Relaxed crystal structures

WSi2 (C2/c), relaxed in r2SCAN:
{"group": "C2/c", "cell": {"a": 4.531, "b": 18.023, "c": 4.548, "beta": 120.1}, "sites": [["W", "4e", 0, 0.063, 0.25], ["W", "4e", 0, 0.1881, 0.75], ["Si", "8f", 0.3289, 0.0629, 0.9139], ["Si", "8f", 0.3354, 0.1883, 0.4211]]}

WSi2 (C2/m), relaxed in r2SCAN:
{"group": "C2/m", "cell": {"a": 4.529, "b": 22.57, "c": 4.547, "beta": 120.16}, "sites": [["W", "2a", 0, 0, 0], ["W", "4h", 0, 0.1007, 0.5], ["W", "4g", 0, 0.2005, 0], ["Si", "4i", 0.3279, 0, 0.664], ["Si", "8j", 0.3296, 0.1005, 0.1653], ["Si", "8j", 0.336, 0.2007, 0.6646]]}

WSi2 (C2/m), relaxed in PBEsol:
{"group": "C2/m", "cell": {"a": 4.53, "b": 22.514, "c": 4.537, "beta": 120.05}, "sites": [["W", "2a", 0, 0, 0], ["W", "4h", 0, 0.1007, 0.5], ["W", "4g", 0, 0.2004, 0], ["Si", "4i", 0.3288, 0, 0.6644], ["Si", "8j", 0.3303, 0.1004, 0.1655], ["Si", "8j", 0.3361, 0.2006, 0.6648]]}

WSi2 (C222), relaxed in r2SCAN:
{"group": "C222", "cell": {"a": 4.56, "b": 7.857, "c": 11.197}, "sites": [["W", "2a", 0, 0, 0], ["W", "4k", 0.25, 0.25, 0.198], ["W", "4k", 0.25, 0.25, 0.6019], ["Si", "4g", 0, 0.337, 0], ["Si", "8l", 0.247, 0.5811, 0.1982], ["Si", "8l", 0.2497, 0.5859, 0.6013]]}

MnSi2 (I4/mmm), relaxed in PBEsol:
{"group": "I4/mmm", "cell": {"a": 3.072, "c": 7.31}, "sites": [["Mn", "2a", 0, 0, 0], ["Si", "4e", 0, 0, 0.3371]]}
